Relaxed crystal structures

Mn2ScSbO6 (R3), relaxed in r2SCAN+U:
{"group": "R3", "cell": {"a": 5.353, "c": 14.057}, "sites": [["Sb", "3a", 0, 0, 0], ["Sc", "3a", 0, 0, 0.5049], ["Mn", "3a", 0, 0, 0.2859], ["Mn", "3a", 0, 0, 0.7822], ["O", "9b", 0.0472, 0.338, 0.0716], ["O", "9b", 0.6384, 0.9435, 0.5762]]}

Mn2InSbO6 (R3), relaxed in r2SCAN+U:
{"group": "R3", "cell": {"a": 5.406, "c": 14.14}, "sites": [["Sb", "3a", 0, 0, 0], ["In", "3a", 0, 0, 0.5066], ["Mn", "3a", 0, 0, 0.2879], ["Mn", "3a", 0, 0, 0.7835], ["O", "9b", 0.0407, 0.3365, 0.0696], ["O", "9b", 0.6274, 0.9464, 0.5753]]}

Mn2ScNbO6 (R3), relaxed in r2SCAN+U:
{"group": "R3", "cell": {"a": 5.329, "c": 14.166}, "sites": [["Nb", "3a", 0, 0, 0.006], ["Sc", "3a", 0, 0, 0.5078], ["Mn", "3a", 0, 0, 0.286], ["Mn", "3a", 0, 0, 0.7923], ["O", "9b", 0.0433, 0.337, 0.0715], ["O", "9b", 0.638, 0.9462, 0.575]]}

Mn2(CO3)(SO3) (R3), relaxed in r2SCAN+U:
{"group": "R3", "cell": {"a": 4.882, "c": 16.155}, "sites": [["Mn", "3a", 0, 0, 0.995], ["Mn", "3a", 0, 0, 0.5052], ["C", "3a", 0, 0, 0.2532], ["S", "3a", 0, 0, 0.783], ["O", "9b", 0.2546, -0.0169, 0.2533], ["O", "9b", 0.7123, 0.0082, 0.7463]]}

Mn2(CO3)(SeO3) (R3), relaxed in r2SCAN+U:
{"group": "R3", "cell": {"a": 4.998, "c": 16}, "sites": [["Mn", "3a", 0, 0, 0.992], ["Mn", "3a", 0, 0, 0.4973], ["C", "3a", 0, 0, 0.2446], ["Se", "3a", 0, 0, 0.7817], ["O", "9b", 0.2512, 0.9864, 0.2445], ["O", "9b", 0.6932, 0.0113, 0.7385]]}

Mn2(CO3)(SeO3) (Pmc21), relaxed in r2SCAN+U:
{"group": "Pmc2_1", "cell": {"a": 7.947, "b": 4.766, "c": 6.123}, "sites": [["Mn", "4c", 0.2377, 0.7467, 0], ["C", "2a", 0, 0.2542, 0.1303], ["O", "2a", 0, 0.5058, 0.0559], ["O", "4c", 0.14, 0.1273, 0.1736], ["Se", "2b", 0.5, 0.2717, 0.9667], ["O", "2b", 0.5, 0.917, 0.9266], ["O", "4c", 0.3302, 0.3769, 0.8137]]}

Mn2(CO3)(SO3) (Pmc21), relaxed in r2SCAN+U:
{"group": "Pmc2_1", "cell": {"a": 7.827, "b": 4.654, "c": 6.184}, "sites": [["Mn", "4c", 0.2443, 0.7487, 0], ["C", "2a", 0, 0.2578, 0.1331], ["O", "2a", 0, 0.5131, 0.0543], ["O", "4c", 0.1423, 0.1302, 0.1773], ["S", "2b", 0.5, 0.2713, 0.9464], ["O", "2b", 0.5, 0.9405, 0.9248], ["O", "4c", 0.3415, 0.3665, 0.8163]]}

Mn2(CO3)(SeO3) (Pmn21), relaxed in r2SCAN+U:
{"group": "Pmn2_1", "cell": {"a": 7.831, "b": 6.165, "c": 4.818}, "sites": [["Mn", "4b", 0.2351, 0.7442, 0], ["C", "2a", 0, 0.8844, 0.5109], ["O", "2a", 0, 0.8265, 0.7685], ["O", "4b", 0.1434, 0.9179, 0.3852], ["Se", "2a", 0.5, 0.7239, 0.5259], ["O", "2a", 0.5, 0.6849, 0.1748], ["O", "4b", 0.3341, 0.5678, 0.6392]]}

Mn2AlO2(PO4) (C2), relaxed in r2SCAN+U:
{"group": "C2", "cell": {"a": 10.025, "b": 9.291, "c": 5.439, "beta": 109.98}, "sites": [["Mn", "2a", 0, 0.907, 0], ["Mn", "2b", 0, 0.111, 0.5], ["Mn", "2a", 0, 0.2581, 0], ["Mn", "2b", 0, 0.7508, 0.5], ["Al", "4c", 0.2971, 0.0966, 1.0171], ["P", "4c", 0.3008, 0.9241, 0.5221], ["O", "4c", 0.1125, 0.0995, 0.8935], ["O", "4c", 0.3846, 0.2553, 0.1256], ["O", "4c", 0.1372, 0.9235, 0.4221], ["O", "4c", 0.3645, 0.7739, 0.6009], ["O", "4c", 0.357, 0.0178, 0.7723], ["O", "4c", 0.3514, 0.9848, 0.3057]]}

BiMn2O2(PO4) (Cmc21), relaxed in r2SCAN+U:
{"group": "Cmc2_1", "cell": {"a": 8.166, "b": 12.088, "c": 5.36}, "sites": [["Bi", "4a", 0, 0.0948, 0.25], ["Mn", "8b", 0.304, 0.0997, 0.7443], ["P", "4a", 0.5, 0.1947, 0.2287], ["O", "8b", 0.163, 0.0009, -0.0061], ["O", "4a", 0.5, 0.1403, 0.4913], ["O", "4a", 0.5, 0.1041, 0.0213], ["O", "8b", 0.3443, 0.2634, 0.1964]]}

BiMn2O2(PO4) (Cmcm), relaxed in r2SCAN+U:
{"group": "Cmcm", "cell": {"a": 8.153, "b": 12.19, "c": 5.382}, "sites": [["Bi", "4c", 0, 0.0936, 0.25], ["Mn", "8g", 0.3039, 0.0993, 0.75], ["P", "4c", 0.5, 0.1955, 0.25], ["O", "8e", 0.1629, 0, 0], ["O", "8f", 0.5, 0.1221, 0.4866], ["O", "8g", 0.3439, 0.2647, 0.25]]}

Mn2AlSbO6 (R3), relaxed in r2SCAN+U:
{"group": "R3", "cell": {"a": 5.136, "c": 14.463}, "sites": [["Sb", "3a", 0, 0, 0.152], ["Al", "3a", 0, 0, 0.8394], ["Mn", "3a", 0, 0, 0.3592], ["Mn", "3a", 0, 0, 0.6322], ["O", "9b", 0.3268, 0.0371, 0.2371], ["O", "9b", 0.6918, 0.9764, 0.753]]}

Mn2(CO3)(SeO3) (P21/m), relaxed in r2SCAN+U:
{"group": "P2_1/m", "cell": {"a": 6.069, "b": 7.886, "c": 4.841, "beta": 90.2}, "sites": [["Mn", "2a", 0, 0, 0], ["Mn", "2d", 0.5, 0, 0.5], ["C", "2e", 0.1307, 0.25, 0.5069], ["O", "2e", 0.0663, 0.25, 0.7599], ["O", "4f", 0.1696, 0.1082, 0.3811], ["Se", "2e", 0.5276, 0.25, 0.0172], ["O", "2e", 0.5783, 0.25, 0.6701], ["O", "4f", 0.6839, 0.0827, 0.1314]]}

Mn2(CO3)(SeO3) (Pc), relaxed in r2SCAN+U:
{"group": "Pc", "cell": {"a": 8.626, "b": 4.977, "c": 6.139, "beta": 118.67}, "sites": [["Mn", "2a", 0.76, 0.7697, 0], ["Mn", "2a", 0.2241, 0.7675, 0.5043], ["C", "2a", -0.0063, 0.7303, 0.7535], ["O", "2a", -0.0112, -0.0099, 0.7505], ["O", "2a", 0.1198, 0.6033, 0.7456], ["O", "2a", 0.8688, 0.5955, 0.7638], ["Se", "2a", 0.527, 0.2642, 0.8675], ["O", "2a", 0.4851, 0.5807, 0.7425], ["O", "2a", 0.6408, 0.1103, 0.7323], ["O", "2a", 0.3208, 0.1239, 0.7327]]}
